Relaxed structures: CuAl2Se3I

In CuAl2Se3I, every I atom was replaced by Cl or Br. Each began in the structure of CuAl2Se3I, and the atoms and the lattice relaxed within its symmetry.

CuAl2Se3Cl (Cm), relaxed in PBEsol (our DFT code):
{"group": "Cm", "cell": {"a": 12.656, "b": 3.846, "c": 6.83, "beta": 98.03}, "sites": [["Al", "2a", 0.007, 0.5, 0.496], ["Al", "2a", 0.2577, 0, 0.7554], ["Cl", "2a", 0.1978, 0, 0.0367], ["Cu", "2a", 0.0091, 0, 0.001], ["Se", "2a", 0.2018, 0.5, 0.5495], ["Se", "2a", 0.4443, 0.5, 0.3081], ["Se", "2a", 0.4482, 0, 0.8167]]}

CuAl2Se3Cl (Cm), relaxed in LDA (CP2K):
{"group": "Cm", "cell": {"a": 12.51, "b": 3.812, "c": 6.746, "beta": 98.52}, "sites": [["Al", "2a", 0.0051, 0.5, 0.494], ["Al", "2a", 0.2577, 0, 0.7557], ["Cl", "2a", 0.2004, 0, 0.0414], ["Cu", "2a", 0.0121, 0, 0.0029], ["Se", "2a", 0.201, 0.5, 0.5471], ["Se", "2a", 0.4406, 0.5, 0.3054], ["Se", "2a", 0.449, 0, 0.8168]]}

CuAl2Se3Br (Cm), relaxed in PBEsol (our DFT code):
{"group": "Cm", "cell": {"a": 12.817, "b": 3.852, "c": 6.859, "beta": 98.6}, "sites": [["Al", "2a", 0.0078, 0.5, 0.4955], ["Al", "2a", 0.2596, 0, 0.7483], ["Br", "2a", 0.2008, 0, 0.052], ["Cu", "2a", 0.0047, 0, 0.0008], ["Se", "2a", 0.2009, 0.5, 0.5445], ["Se", "2a", 0.444, 0.5, 0.3092], ["Se", "2a", 0.4481, 0, 0.813]]}

CuAl2Se3Br (Cm), relaxed in LDA (CP2K):
{"group": "Cm", "cell": {"a": 12.7, "b": 3.823, "c": 6.79, "beta": 98.84}, "sites": [["Al", "2a", 0.0071, 0.5, 0.4949], ["Al", "2a", 0.26, 0, 0.7475], ["Br", "2a", 0.2024, 0, 0.0542], ["Cu", "2a", 0.0053, 0, 0.0023], ["Se", "2a", 0.2007, 0.5, 0.5421], ["Se", "2a", 0.4418, 0.5, 0.3091], ["Se", "2a", 0.4487, 0, 0.8134]]}

CuAl2Se3Br (Cm), held on the lattice of CuAl2Se3I, relaxed in r2SCAN (our DFT code):
{"group": "Cm", "cell": {"a": 13.188, "b": 3.898, "c": 7.007, "beta": 99.28}, "sites": [["Al", "2a", 0.0094, 0.5, 0.4997], ["Al", "2a", 0.2602, 0, 0.7479], ["Br", "2a", 0.2001, 0, 0.0407], ["Cu", "2a", 0.5, 0.5, 0.9992], ["Se", "2a", 0.1986, 0.5, 0.554], ["Se", "2a", 0.4451, 0, 0.8071], ["Se", "2a", 0.4525, 0.5, 0.3148]]}

CuAl2Se3Br (Cm), held on the lattice of CuAl2Se3I, relaxed in PBEsol (our DFT code):
{"group": "Cm", "cell": {"a": 13.059, "b": 3.876, "c": 6.917, "beta": 99.43}, "sites": [["Al", "2a", 0.0086, 0.5, 0.4987], ["Al", "2a", 0.2601, 0, 0.7485], ["Br", "2a", 0.1992, 0, 0.0459], ["Cu", "2a", 0.0035, 0, 0.0003], ["Se", "2a", 0.1995, 0.5, 0.5476], ["Se", "2a", 0.447, 0, 0.8123], ["Se", "2a", 0.4479, 0.5, 0.3102]]}

CuAl2Se3Br (Cm), held on the lattice of CuAl2Se3I, relaxed in LDA (CP2K):
{"group": "Cm", "cell": {"a": 12.964, "b": 3.85, "c": 6.866, "beta": 99.51}, "sites": [["Al", "2a", 0.0081, 0.5, 0.4984], ["Al", "2a", 0.2604, 0, 0.7476], ["Br", "2a", 0.2004, 0, 0.0473], ["Cu", "2a", 0.0039, 0, 0.0013], ["Se", "2a", 0.1994, 0.5, 0.5459], ["Se", "2a", 0.4464, 0.5, 0.3104], ["Se", "2a", 0.4473, 0, 0.8125]]}
